Relaxed surfaces of KMg6AlGe3O14FH (P-1)

Miller indices refer to the conventional cell with roughly a = 5.3 Å, b = 9.2 Å, c = 13.0 Å, alpha = 90.0°, beta = 82.2°, gamma = 90.0°. A slab's termination, or an adsorbate's site, needn't be the most stable one. Unless it was free, the lattice is the bulk crystal's, which may come from another functional.

A (001) slab (2 Al, 2 F, 6 Ge, 2 H, 2 K, 12 Mg and 28 O atoms), relaxed in r2SCAN:
54
Lattice="5.3085 0 0 -0.0049 9.1988 0 0 0 28.4544" pbc="T T F"
K 3.982 6.992 8.13
O 0.254 0.475 9.547
O 0.217 4.202 9.521
O 2.891 5.053 9.53
O 0.873 6.926 9.477
O 2.909 8.776 9.542
O 3.392 2.318 9.586
Ge 3.991 0.764 10.185
Ge 3.958 3.83 10.213
Ge 1.297 5.416 10.197
Al 1.325 8.477 10.206
H 1.339 2.256 11.016
O 3.967 0.782 11.939
O 3.966 3.883 11.947
O 1.311 5.392 11.934
O 1.314 8.422 11.941
O 1.315 2.328 11.976
F 3.965 6.898 12.054
Mg 0.446 0.752 12.985
Mg 3.081 2.299 13.021
Mg 0.438 3.839 13.024
Mg 0.439 6.955 13.023
Mg 3.047 8.457 13.012
Mg 3.079 5.392 13.05
O 2.209 0.787 14.233
O 4.85 2.331 14.218
O 2.194 3.857 14.228
O 4.853 5.376 14.226
O 2.197 6.902 14.237
O 4.838 8.446 14.221
Mg 4 0.776 15.442
Mg 1.299 2.278 15.431
Mg 3.968 3.84 15.404
Mg 1.301 5.393 15.431
Mg 3.966 6.933 15.434
Mg 1.293 8.481 15.47
F 3.082 2.335 16.4
O 0.425 0.811 16.513
O 0.427 3.84 16.521
O 3.081 5.349 16.508
O 0.423 6.905 16.479
O 3.08 8.451 16.515
H 0.399 6.977 17.438
Al 0.414 0.756 18.248
Ge 3.089 5.403 18.241
Ge 0.441 3.816 18.257
Ge 3.056 8.469 18.269
O 4.138 0.456 18.912
O 4.156 4.18 18.924
O 1.521 5.031 18.933
O 3.655 6.915 18.868
O 1.485 8.758 18.907
O 0.865 2.307 18.978
K 3.065 2.24 20.324

A (12-1) slab (8 Al, 8 F, 24 Ge, 8 H, 8 K, 48 Mg and 112 O atoms), relaxed in r2SCAN:
216
Lattice="14.0514 0 0 -5.3085 13.8147 0 0 0 28.9337" pbc="T T F"
O 12.156 3.413 7.692
O 2.546 5.774 7.89
O 4.627 13.071 8.117
H 10.593 5.471 8.168
Mg 4.129 6.975 8.323
O 5.696 8.156 8.362
F 8.919 10.21 8.377
O -0.404 5.902 8.532
Mg 7.288 9.283 8.526
O 7.835 3.194 8.732
Ge -0.859 4.224 8.703
Ge 2.305 4.316 8.735
Al 6.146 12.462 8.69
O 10.655 6.23 8.75
Mg 1.133 7.089 8.756
O 0.865 3.447 8.868
O 2.796 8.369 8.9
O -1.28 13.175 8.9
K 5.643 1.628 8.988
O 6.104 10.813 9.006
Mg 4.487 9.54 9.084
K 10.355 2.406 9.325
Mg -1.781 7.179 9.287
Ge 3.408 12.676 9.253
O 7.104 13.631 9.394
O 3.652 3.649 9.529
O -0.134 8.483 9.458
O 3.116 11.026 9.465
O -4.224 13.528 9.512
O 7.693 6.092 9.626
Mg 1.448 9.742 9.604
H -0.176 11.985 9.664
Mg 9.356 7.181 9.832
Ge 7.638 4.361 9.93
O -3.096 8.622 10.013
Ge -2.578 13.01 9.96
O 8.15 0.155 10.126
O 4.496 6.318 10.128
Mg -1.474 9.907 10.102
O 0.165 11.156 10.084
Mg 6.277 7.322 10.267
Mg 9.599 10.116 10.311
O -1.399 3.933 10.412
O 7.858 8.803 10.399
Ge 8.422 13.239 10.482
F 1.575 6.589 10.65
O -2.815 11.354 10.58
Al 4.567 4.677 10.711
O 6.163 4.072 10.891
Mg 3.225 7.722 10.942
O 4.811 9.143 11.034
Mg 6.551 10.346 11.1
O 8.227 11.598 11.084
O 8.95 4.083 11.181
O 5.8 0.44 11.332
O -1.474 6.701 11.278
O 2.913 0.268 11.41
Mg 0.179 7.91 11.49
O 1.878 9.285 11.548
F 5.177 11.754 11.692
O 13.615 0.571 11.832
Ge -1.425 5.021 11.774
O 9.6 6.871 11.83
Mg 3.488 10.578 11.752
Al 2.072 13.719 11.755
K 1.562 2.646 11.985
Mg -2.815 8.123 11.977
O -1.134 9.48 12.09
O 3.69 4.502 12.207
Mg 0.529 10.885 12.153
Ge 4.419 0.103 12.312
Ge 9.563 5.2 12.348
O 6.535 7.188 12.304
O 2.237 12.064 12.264
Mg 8.244 8.311 12.455
H 6.563 6.292 12.649
O 9.869 9.644 12.585
Mg -2.497 10.997 12.654
O 8.128 1.029 12.845
O 10.926 0.982 12.795
O -0.046 4.712 12.77
O 11.191 4.683 12.778
O 3.554 7.329 12.896
O -0.826 12.245 12.86
H -3.714 13.228 12.935
Mg 5.208 8.545 13.046
O 6.873 9.906 13.102
Ge 12.534 0.438 13.219
Mg 8.586 11.196 13.157
O -3.841 12.367 13.346
O 0.539 7.516 13.4
O 4.431 1.306 13.543
K 6.433 3.104 13.478
Ge 3.556 5.668 13.477
Mg 2.15 8.715 13.618
O 3.901 10.118 13.697
Ge 9.508 0.709 13.815
O 8.525 5.121 13.793
Mg 5.536 11.431 13.781
O 7.205 12.623 13.84
F -2.481 7.854 13.931
Al 0.554 5.859 13.952
Mg -0.766 8.96 14.087
O 0.877 10.328 14.197
Mg 2.525 11.651 14.29
O 13.079 1.574 14.439
O 2.169 5.367 14.446
O 4.228 12.886 14.441
O 1.857 1.639 14.487
O 4.999 5.433 14.495
O 8.54 7.935 14.493
Mg 10.244 9.17 14.644
O -2.16 10.493 14.737
Mg -0.516 11.861 14.846
Al 3.471 1.148 14.981
F 1.198 12.967 15.003
O 9.552 1.886 15.141
Ge 8.569 6.298 15.119
O 5.564 8.198 15.094
Mg 7.233 9.39 15.153
O 8.867 10.704 15.236
Mg -3.433 12.106 15.316
O -0.405 5.7 15.39
Ge 0.47 1.339 15.457
K 11.644 3.902 15.456
O -1.822 13.305 15.533
O 2.558 8.454 15.587
Ge 5.544 6.569 15.715
Mg 4.183 9.625 15.777
O 5.895 10.915 15.832
Mg 7.561 12.277 15.888
H 2.431 7.593 15.999
O -4.837 13.493 16.038
O 7.151 6.025 16.139
O 9.949 5.978 16.089
O -0.457 8.576 16.073
O 4.071 2.295 16.163
O 6.887 2.323 16.156
H 11.514 0.714 16.284
Mg 1.214 9.824 16.28
O 2.9 11.178 16.349
Mg 4.525 12.511 16.479
Ge 8.514 1.806 16.586
Ge -0.393 6.904 16.621
O 6.234 13.633 16.63
O 0.336 2.505 16.726
O 10.531 8.757 16.67
Mg -1.812 9.937 16.78
O -0.149 11.341 16.843
K 2.464 4.36 16.949
Mg 1.532 12.699 16.956
O 8.477 0.136 17.104
O 4.462 6.436 17.102
Ge 5.45 1.985 17.159
Al 10.697 7.103 17.178
F 7.591 9.068 17.242
Mg 9.281 10.243 17.182
O -3.161 11.537 17.386
Mg -1.461 12.912 17.443
O 1.113 6.739 17.523
O -1.774 6.566 17.601
O 5.5 0.306 17.656
O 9.127 2.924 17.753
Mg 6.218 10.476 17.834
O 4.541 9.224 17.85
O 7.957 11.678 17.9
O 11.915 2.935 18.042
Mg -4.508 13.099 17.992
Al -0.541 2.33 18.223
F 2.45 0.418 18.284
O 1.532 9.467 18.353
O 5.424 3.074 18.522
Ge 4.347 7.583 18.451
O 4.911 12.018 18.535
Mg 3.17 10.705 18.623
Mg 6.491 13.5 18.667
O 13.581 0.689 18.806
O 9.927 6.851 18.807
O -1.448 9.665 18.849
Mg 0.191 10.915 18.832
O 1.814 12.2 18.921
Ge 10.439 2.646 19.004
Ge 1.295 7.811 18.974
Mg 3.412 13.641 19.102
O 10.384 0.915 19.307
H -1.107 8.836 19.269
Mg -2.731 11.079 19.33
O 0.374 3.358 19.404
O 2.941 7.294 19.421
O 5.665 7.191 19.54
O 9.653 9.795 19.468
O -1.149 12.338 19.476
K 7.723 4.601 19.609
Mg 0.498 13.642 19.647
Ge 9.36 8.146 19.681
Mg 8.282 11.281 19.849
K -1.618 5.379 19.945
O 6.665 10.009 19.927
O -0.003 7.647 20.034
O -4.079 12.452 20.033
O 3.16 3.56 20.066
O 7.422 0.776 20.183
Ge 1.72 2.691 20.199
Ge 4.885 2.782 20.231
O 10.242 3.813 20.202
Al 6.623 8.359 20.243
Mg -2.416 13.732 20.177
O 4.429 1.104 20.402
Mg 5.48 11.538 20.408
Mg 13.948 0.032 20.61
F 3.85 10.611 20.557
O 7.072 12.666 20.572
H 7.484 1.536 20.766
O 8.142 7.75 20.816
O 1.48 1.233 21.044
O 5.921 3.594 21.242

A (-131) slab (10 Al, 10 F, 30 Ge, 10 H, 10 K, 60 Mg and 140 O atoms), relaxed in r2SCAN with the first 120 atoms held:
270
Lattice="14.7995 0 0 7.1923 16.7395 0 0 0 29.8619" pbc="T T F"
K 11.676 6.103 12.24
O 8.007 9.529 12.335
O 6.783 0.551 12.369
O 11.836 1.196 12.365
O 15.234 2.703 12.367
O 5.487 3.349 12.364
O 4.242 6.144 12.378
O 17.763 8.927 12.376
O 11.455 11.11 12.397
O 16.499 11.712 12.356
O 15.22 14.495 12.354
K 7.786 14.535 12.492
O 1.775 0.234 12.853
Mg 7.424 2.535 12.862
Mg 6.13 5.305 12.897
O 14.214 5.26 12.909
Mg 4.862 8.111 12.898
O 12.681 8.658 12.917
Mg 18.381 10.888 12.925
O 10.443 13.702 12.872
Mg 17.132 13.722 12.93
Mg 15.889 16.459 12.926
Ge 10.73 2.359 12.989
Ge 8.191 7.926 13.038
Al 19.184 16.326 13.033
Ge 6.948 10.748 13.075
H 8.723 4.771 13.187
O 9.204 1.66 13.482
O 7.88 4.437 13.502
O 6.665 7.255 13.51
O 5.409 10.042 13.482
F 18.82 12.759 13.501
O 17.659 15.604 13.457
O 4.333 1.136 13.841
F 3.172 3.98 13.797
O 16.583 6.697 13.815
O 15.327 9.484 13.787
O 14.112 12.303 13.796
O 12.788 15.08 13.815
H 13.268 11.969 14.11
Ge 15.044 5.991 14.223
Al 2.808 0.414 14.264
Ge 13.8 8.813 14.259
Ge 11.262 14.381 14.308
Mg 6.103 0.28 14.371
Mg 4.859 3.018 14.367
O 11.549 3.037 14.425
Mg 3.611 5.852 14.372
O 9.311 8.081 14.38
Mg 17.13 8.629 14.399
Mg 15.861 11.434 14.4
O 7.777 11.479 14.388
Mg 14.568 14.205 14.435
O 20.217 16.505 14.444
K 14.206 2.204 14.805
O 6.772 2.245 14.943
O 5.492 5.027 14.941
O 10.537 5.63 14.9
O 4.229 7.813 14.921
O 17.75 10.595 14.919
O 16.505 13.391 14.934
O 6.758 14.036 14.93
O 10.156 15.543 14.932
O 15.208 16.189 14.928
O 13.984 7.211 14.962
K 10.315 10.636 15.057
O 12.972 9.803 15.437
O 11.497 13.074 15.418
Mg 17.146 15.375 15.427
O 1.944 1.361 15.474
Mg 8.66 1.406 15.461
Mg 7.392 4.211 15.462
O 15.21 4.759 15.482
Mg 6.111 6.988 15.49
Mg 4.862 9.822 15.495
Mg 18.418 12.56 15.491
Ge 10.721 4.027 15.603
Ge 9.477 6.849 15.639
Al 6.914 12.427 15.597
Ge 20.452 15.199 15.554
H 11.253 0.872 15.752
O 7.938 6.143 16.047
O 5.389 11.704 16.021
O 18.925 14.5 16.047
O 10.409 0.538 16.066
O 9.194 3.356 16.075
F 6.55 8.86 16.065
F 5.701 0.081 16.361
O 4.313 2.798 16.38
O 3.057 5.585 16.352
O 16.642 8.403 16.36
O 15.318 11.181 16.38
O 14.054 13.976 16.405
H 15.798 8.069 16.675
Ge 2.774 2.092 16.787
Ge 16.33 4.914 16.824
Al 12.53 13.254 16.829
Mg 6.141 1.953 16.937
O 11.84 4.182 16.945
Ge 13.791 10.481 16.873
Mg 15.825 13.12 16.936
Mg 14.581 15.858 16.932
Mg 4.86 4.73 16.964
Mg 3.591 7.535 16.965
O 10.307 7.58 16.953
Mg 17.097 10.305 17
O 7.947 12.606 17.009
O 21.271 15.877 16.99
K 9.128 15.044 17.369
O 8.022 1.128 17.506
O 13.066 1.73 17.464
O 1.714 3.311 17.527
O 6.759 3.914 17.486
O 5.48 6.696 17.484
O 4.235 9.492 17.498
O 9.287 10.137 17.494
O 12.686 11.644 17.497
O 17.738 12.29 17.493
O 16.493 15.085 17.508
K 12.845 6.737 17.622
O 9.598 12.559 7.548
H 1.766 3.292 7.671
O 2.358 3.601 8.352
O 3.379 0.616 8.568
O 15.632 6.262 8.577
O 14.409 9.052 8.615
F 13.234 11.829 8.59
K 8.358 10.381 8.653
Ge 10.217 13.565 8.709
O 11.733 14.492 8.691
O 12.802 6.672 9.191
Mg 16.167 8.247 9.228
Al 12.987 8.405 9.191
O 18.8 15.9 9.207
Mg 12.267 16.386 9.164
Mg 3.712 2.522 9.27
Mg 2.543 5.313 9.3
Ge 14.22 5.723 9.299
O 7.79 7.819 9.339
O 5.77 10.485 9.285
Mg 14.786 10.926 9.272
Mg 13.409 13.604 9.321
O 9.024 14.856 9.321
Ge 9.554 16.451 9.608
O 9.272 5.222 9.741
O 17.888 7.28 9.792
O 16.651 10.126 9.829
O 20.256 13.418 9.798
O 5.543 1.643 9.907
O 4.335 4.48 9.918
O 15.296 12.869 9.904
O 13.994 15.641 9.897
K 13.093 1.029 9.96
Mg 18.741 9.419 10.206
O 1.034 0.674 10.275
O 14.021 4.342 10.263
Ge 8.152 6.502 10.291
O 11.881 9.091 10.291
O 10.235 12.566 10.26
Mg 7.341 0.835 10.443
Mg 6.087 3.622 10.426
Mg 4.913 6.431 10.396
Ge 5.596 11.778 10.389
Ge 19.184 14.732 10.36
Mg 15.924 14.783 10.387
H 6.233 8.577 10.515
Mg 17.142 12.059 10.455
Al 9.219 3.85 10.715
O 7.935 2.75 10.81
O 6.732 5.527 10.847
O 17.66 13.945 10.919
F 16.244 16.711 10.932
O 5.419 8.268 10.952
O 10.968 16.272 10.964
F 15.438 7.869 11.116
O 18.845 11.265 11.067
O 16.592 5.077 11.228
O 3.065 2.309 11.26
O 14.094 10.583 11.254
O 12.806 13.402 11.29
Ge 11.236 12.71 11.638
H 10.668 15.589 11.585
Ge 1.566 1.542 11.747
Al 15.107 4.321 11.711
Ge 12.534 9.926 11.672
O 10.493 3.667 11.845
Mg 3.564 4.216 11.827
Mg 17.186 6.992 11.772
Mg 15.969 9.769 11.79
O 6.762 11.918 11.767
O 20.013 15.417 11.789
Mg 4.809 1.414 11.875
O 8.987 6.859 11.891
Mg 14.622 12.517 11.852
Mg 13.453 15.254 11.872
Mg 9.899 0.323 18.01
O 15.534 5.981 17.971
Mg 6.157 8.624 18.035
O 14.028 9.174 18.017
Mg 4.913 11.427 17.986
Mg 18.261 14.325 17.99
O 2.959 0.922 18.095
Mg 8.553 3.071 18.072
Mg 7.336 5.848 18.09
Ge 8.156 11.299 18.115
O 11.7 14.163 18.073
Ge 13.285 0.13 18.224
Ge 11.987 2.914 18.19
Al 9.414 8.519 18.151
H 6.246 13.99 18.277
O 10.427 2.258 18.608
O 7.929 7.764 18.634
O 6.657 10.531 18.602
O 18.907 16.178 18.572
F 9.084 4.971 18.746
O 5.676 1.575 18.795
O 4.302 4.573 18.91
F 15.469 12.869 18.93
O 5.946 13.307 18.898
O 14.054 15.635 18.943
O 17.789 7.313 19.015
Al 15.302 8.99 19.147
O 16.586 10.09 19.052
H 3.489 4.263 19.347
Mg 7.379 0.781 19.406
Mg 18.434 9.218 19.436
Mg 17.18 12.005 19.419
Ge 4.125 1.062 19.473
Mg 4.809 6.41 19.466
Ge 12.529 14.848 19.502
Mg 15.79 14.796 19.475
O 14.286 0.274 19.602
O 12.64 3.749 19.571
Ge 16.369 6.338 19.571
O 10.5 8.499 19.599
O 8.688 12.167 19.587
Mg 5.78 3.421 19.656
O 5.387 8.36 19.944
K 11.428 11.811 19.902
O 7.87 2.714 20.033
O 18.978 11.197 19.955
O 17.72 13.938 19.965
O 16.417 16.711 19.958
O 6.633 5.561 20.069
O 15.25 7.619 20.121
O 11.457 16.162 20.064
Ge 7.36 13.129 20.254
O 16.732 5.021 20.522
O 7.89 14.724 20.54
Mg 18.304 15.976 20.541
Mg 9.735 1.914 20.59
O 3.952 2.355 20.577
Mg 8.354 4.593 20.633
Ge 10.301 7.118 20.563
Mg 7.179 7.528 20.562
Mg 6.01 10.319 20.592
Al 11.534 4.435 20.671
O 11.719 6.168 20.671
Mg 19.446 13.194 20.698
O 12.913 13.68 20.655
K 1.364 2.46 21.209
O 10.112 3.788 21.247
O 19.98 15.087 21.171
Ge 21.497 16.015 21.153
F 11.287 1.011 21.272
O 8.889 6.579 21.285
O 6.343 12.224 21.294
O 7.364 9.239 21.51
H 7.956 9.548 22.191
O 0.124 0.281 22.314

A (101) slab (6 Al, 6 F, 18 Ge, 6 H, 6 K, 36 Mg and 84 O atoms), relaxed in r2SCAN with the first 76 atoms held:
162
Lattice="9.1988 0 0 0.0359 13.4909 0 0 0 30.6042" pbc="T T F"
Mg 0.744 2.156 12.007
Mg 3.838 2.191 12.008
Mg 6.948 2.18 12.01
O 0.439 8.321 12.02
O 4.171 8.324 12.041
Ge 5.463 12.714 12.086
Al 8.493 12.72 12.12
H 2.239 0.045 12.327
O 5.384 0.898 12.563
O 8.419 0.908 12.571
O 2.32 0.967 12.585
O 6.9 5.51 12.9
O 0.802 5.569 12.913
O 3.837 5.579 12.922
H 6.982 6.432 13.158
Al 0.763 7.248 13.364
Ge 3.794 7.254 13.399
O 5.085 11.644 13.444
Mg 2.273 4.297 13.475
Mg 5.383 4.286 13.476
Mg 8.477 4.321 13.478
O 8.817 11.647 13.464
O 0.777 2.895 14.036
O 3.852 2.892 14.021
O 6.894 2.895 14.027
K 7.05 9.694 14.021
O 2.351 11.566 13.955
O 2.296 7.78 14.053
Mg 8.448 1.49 14.523
O 8.685 7.565 14.531
Mg 2.294 1.498 14.559
Mg 5.385 1.517 14.558
O 5.083 7.592 14.574
Ge 0.78 12.007 14.683
Ge 3.88 12.035 14.657
O 0.776 0.21 15.121
O 3.875 0.213 15.122
F 6.891 0.332 15.155
F 2.326 4.742 15.449
O 5.343 4.861 15.483
O 8.442 4.864 15.483
Ge 5.373 6.53 15.947
Ge 8.474 6.558 15.922
Mg 3.832 3.557 16.046
Mg 6.924 3.576 16.045
O 4.171 10.973 16.03
Mg 0.77 3.584 16.081
O 0.568 11 16.073
O 2.324 2.179 16.577
O 5.365 2.182 16.583
O 8.441 2.179 16.569
O 6.902 6.999 16.649
K 2.204 8.871 16.583
O 6.957 10.785 16.551
Mg 0.741 0.753 17.126
Mg 3.835 0.788 17.128
Mg 6.945 0.777 17.129
O 0.436 6.918 17.14
O 4.168 6.921 17.161
Ge 5.46 11.311 17.205
Al 8.49 11.317 17.24
H 2.272 12.133 17.447
O 5.417 12.986 17.683
O 8.452 12.996 17.691
O 2.353 13.055 17.704
O 6.897 4.107 18.02
O 0.799 4.166 18.033
O 3.834 4.177 18.041
H 6.979 5.029 18.277
Al 0.761 5.845 18.484
Ge 3.791 5.851 18.519
Mg 2.27 2.894 18.595
Mg 5.38 2.883 18.596
Mg 8.474 2.918 18.598
O 5.083 10.241 18.563
O 8.814 10.244 18.584
H 6.945 6.96 6.794
O 6.964 6.302 7.483
O 3.935 6.602 7.541
O 0.79 6.595 7.614
O 2.294 9.041 8.057
Mg 2.31 5.405 8.18
Al 0.81 8.161 8.202
O 5.155 13.424 8.246
O 8.725 0.561 8.338
Mg 5.454 5.437 8.346
Mg 8.492 5.438 8.369
Ge 3.58 7.978 8.47
K 7.14 12.034 8.721
O 2.33 12.993 8.859
O 6.941 4.073 8.992
O 0.867 4.237 8.993
O 3.855 4.259 8.987
Mg 8.446 2.512 9.274
O 8.904 8.847 9.306
O 4.798 8.813 9.39
Ge 3.947 13.476 9.4
Ge 0.747 0.102 9.455
Mg 5.397 2.791 9.502
Mg 2.356 2.959 9.59
F 2.62 6.952 9.789
O 3.826 1.668 10.019
F 6.86 1.639 10.128
O 0.941 1.73 10.127
O 5.397 6.23 10.338
O 8.478 6.235 10.332
Ge 5.368 7.906 10.809
Ge 8.513 7.939 10.757
O 0.413 12.47 10.774
Mg 6.963 4.887 10.929
O 4.173 12.447 10.899
Mg 0.667 4.848 10.997
Mg 3.961 4.907 10.968
O 6.921 8.481 11.348
K 2.204 10.5 11.264
O 5.388 3.575 11.496
O 8.435 3.563 11.525
O 2.363 3.723 11.487
O 6.959 12.148 11.477
O 6.854 1.351 19.117
O 0.783 1.512 19.08
O 3.83 1.499 19.108
O 2.294 6.417 19.127
K 7.049 8.065 19.34
O 2.333 10.084 19.256
Mg 5.257 0.167 19.637
Mg 8.551 0.226 19.608
Mg 2.254 0.187 19.675
O 5.08 6.118 19.705
O 8.841 6.095 19.83
Ge 0.741 10.626 19.847
Ge 3.886 10.659 19.796
O 0.776 12.33 20.273
O 3.857 12.335 20.267
O 8.276 3.344 20.478
F 2.358 3.435 20.476
O 5.392 3.406 20.585
F 6.634 11.613 20.815
Mg 6.862 2.115 21.014
Mg 3.821 2.283 21.103
Ge 8.47 4.972 21.149
Ge 5.306 5.089 21.204
O 4.455 9.752 21.215
Mg 0.771 2.562 21.331
O 0.35 9.718 21.299
O 5.363 0.815 21.617
O 8.35 0.837 21.611
O 2.277 1.001 21.612
O 6.924 5.572 21.745
K 2.114 6.531 21.883
Ge 5.673 10.587 22.134
Mg 0.762 13.127 22.235
O 0.492 4.513 22.266
Mg 3.8 13.128 22.258
O 4.099 5.141 22.358
Al 8.443 10.404 22.403
Mg 6.944 13.16 22.424
O 6.96 9.524 22.547
O 8.464 11.969 22.99
O 5.318 11.963 23.063
O 2.289 12.263 23.121
H 2.309 11.604 23.811

A (-121) slab (8 Al, 8 F, 24 Ge, 8 H, 8 K, 48 Mg and 112 O atoms), relaxed in r2SCAN:
216
Lattice="14.044 0 0 5.3509 13.7983 0 0 0 28.7432" pbc="T T F"
O 6.442 2.396 7.697
O 7.416 9.33 7.65
H 12.726 2.151 8.009
O 4.51 9.588 7.999
Mg 4.921 3.593 8.125
O 9.502 2.517 8.243
O 3.368 4.784 8.25
F 14.163 6.76 8.271
Mg 15.8 5.885 8.413
K 8.608 11.568 8.426
Al 6.491 0.914 8.48
Mg 7.836 3.724 8.518
O 12.508 2.887 8.577
Ge 6.169 9.182 8.721
O 6.698 13.503 8.694
O 6.245 4.943 8.795
O 10.41 9.68 8.809
O 7.99 0.141 8.853
Ge 17.224 9.082 8.918
Mg 4.61 6.149 8.996
O 2.95 7.399 9
Ge 9.402 1.079 9.102
Mg 10.896 3.823 9.158
O 5.187 0.208 9.313
O 9.183 5.055 9.268
Mg 7.58 6.393 9.443
O 1.413 2.658 9.472
O 5.881 7.595 9.485
O 13.349 10.094 9.48
O 16.172 10.23 9.529
H 9.221 8.528 9.556
Mg 13.798 3.8 9.739
Ge 1.407 0.943 9.817
Ge 11.73 9.571 9.842
O 12.159 5.217 9.903
O 4.55 2.868 9.984
Mg 10.547 6.513 9.978
O 8.912 7.722 10.045
O 5.996 10.32 10.1
Mg 2.777 3.956 10.163
Mg 13.536 6.722 10.24
O 10.452 0.473 10.273
O 15.244 5.338 10.275
K 18.228 12.352 10.266
F 7.524 3.089 10.427
O 11.886 7.921 10.534
Al 14.703 9.758 10.492
Ge 4.441 1.211 10.554
Mg 5.872 4.314 10.787
O 4.223 5.637 10.919
O 2.845 0.738 10.977
O 14.163 0.676 11.047
O 14.896 8.106 11.029
O 10.5 3.212 11.075
Mg 16.495 6.872 11.064
O 8.511 10.784 11.229
Mg 8.907 4.459 11.283
O 11.412 10.649 11.32
O 7.208 5.802 11.426
Mg 5.541 7.168 11.554
F 3.828 8.267 11.625
Ge 6.883 10.217 11.612
Al 10.582 1.599 11.708
O 13.51 3.421 11.699
Mg 11.862 4.647 11.837
K 12.909 12.852 11.789
O 14.733 10.883 11.85
O 5.468 1.025 11.988
O 10.182 5.997 11.981
Mg 8.555 7.369 12.051
O 2.536 3.707 12.174
O 6.879 8.576 12.22
Ge 9.928 10.392 12.181
Ge 13.579 1.765 12.282
Mg 14.851 4.82 12.421
H 2.44 2.818 12.527
O 13.216 6.167 12.502
O 9.131 1.232 12.63
O 11.974 1.193 12.639
Mg 11.579 7.52 12.555
O 5.554 3.826 12.721
O 6.177 11.348 12.7
O 17.436 11.314 12.74
O 9.869 8.764 12.798
Mg 3.853 5.073 12.928
H 12.859 9.736 12.87
O 16.228 6.408 13.026
Mg 14.531 7.725 13.05
Ge 15.86 10.765 13.162
Ge 5.493 2.196 13.312
O 8.515 4.007 13.252
O 12.877 8.885 13.319
Mg 6.869 5.291 13.474
O 5.189 6.609 13.543
O 9.904 11.605 13.475
K 7.728 13.441 13.526
O 14.6 1.66 13.679
Mg 3.529 7.957 13.702
Al 4.805 10.989 13.735
Ge 8.537 2.353 13.804
F 11.503 4.346 13.795
O 15.869 9.138 13.817
Mg 9.856 5.491 13.977
O 8.196 6.805 14.092
Mg 6.49 8.163 14.233
O 6.911 1.817 14.276
O 4.092 1.895 14.306
O 4.843 9.353 14.335
O 14.552 4.446 14.408
O 15.303 11.903 14.437
Mg 12.905 5.636 14.51
O 12.484 11.981 14.467
O 11.198 6.993 14.651
Mg 9.539 8.308 14.766
O 3.526 4.661 14.926
F 7.892 9.452 14.948
Ge 10.858 11.446 14.94
Al 14.59 2.81 15.008
Mg 15.866 5.841 15.041
O 4.795 12.138 15.064
K 11.667 0.358 15.218
O 14.206 7.189 15.201
O 9.491 2.193 15.269
Mg 12.526 8.507 15.269
O 6.518 4.913 15.425
Ge 13.902 11.603 15.432
O 10.88 9.791 15.491
Ge 3.535 3.033 15.581
Mg 4.864 6.073 15.693
O 3.167 7.39 15.717
Mg 15.542 8.725 15.815
H 6.536 4.063 15.873
O 9.526 5.035 15.945
O 1.959 2.485 16.003
O 13.218 2.451 16.043
O 13.841 9.972 16.023
O 7.421 12.606 16.104
O 10.264 12.566 16.113
Mg 7.816 6.279 16.188
O 6.179 7.631 16.241
H 16.955 10.981 16.217
Mg 4.544 8.978 16.322
O 12.516 5.223 16.523
Ge 5.816 12.034 16.461
Ge 9.467 3.406 16.562
O 16.859 10.092 16.57
Mg 10.84 6.43 16.692
O 9.213 7.801 16.762
O 13.927 12.773 16.755
O 4.662 2.915 16.893
Mg 7.533 9.151 16.906
K 6.486 0.946 16.954
O 5.885 10.378 17.045
Al 8.812 12.199 17.035
Ge 12.512 3.581 17.132
F 15.567 5.531 17.118
Mg 13.854 6.63 17.189
O 12.187 7.997 17.317
O 7.983 3.149 17.423
O 10.884 3.015 17.515
Mg 10.488 9.339 17.46
O 4.499 5.692 17.715
Mg 2.9 6.926 17.679
O 8.894 10.586 17.668
O 5.232 13.122 17.696
O 15.172 8.161 17.824
O 16.55 13.061 17.767
Mg 13.523 9.484 17.956
O 7.509 5.878 18.21
Ge 14.954 12.587 18.189
Al 4.691 4.04 18.251
F 11.871 10.709 18.316
K 1.167 1.446 18.477
Mg 5.859 7.077 18.504
O 4.151 8.46 18.468
O 8.943 13.325 18.47
O 13.398 3.478 18.643
Mg 16.617 9.843 18.58
O 10.483 6.076 18.699
Mg 8.848 7.286 18.765
O 7.235 8.582 18.84
O 14.845 10.93 18.759
Ge 7.665 4.227 18.902
Ge 17.988 12.856 18.926
Mg 5.596 9.999 19.004
O 3.223 3.568 19.214
H 10.174 5.27 19.187
O 6.046 3.704 19.264
O 13.514 6.204 19.259
Mg 11.815 7.405 19.3
O 17.982 11.141 19.271
O 14.208 13.59 19.43
O 10.212 8.744 19.475
Mg 8.499 9.976 19.585
Ge 9.993 12.72 19.641
O 16.445 6.399 19.744
Mg 14.785 7.649 19.747
Ge 2.171 4.716 19.825
O 8.985 4.118 19.934
O 13.15 8.856 19.948
O 11.405 13.657 19.891
O 12.697 0.295 20.049
Ge 13.226 4.617 20.022
Mg 11.559 10.075 20.225
O 6.887 10.912 20.166
K 10.787 2.231 20.317
Mg 3.595 7.914 20.33
Al 12.904 12.884 20.263
F 5.232 7.038 20.472
O 16.027 9.014 20.494
O 9.893 11.281 20.5
Mg 14.474 10.205 20.618
O 14.885 4.21 20.745
H 6.669 11.648 20.734
O 12.953 11.402 21.047
O 11.979 4.468 21.093
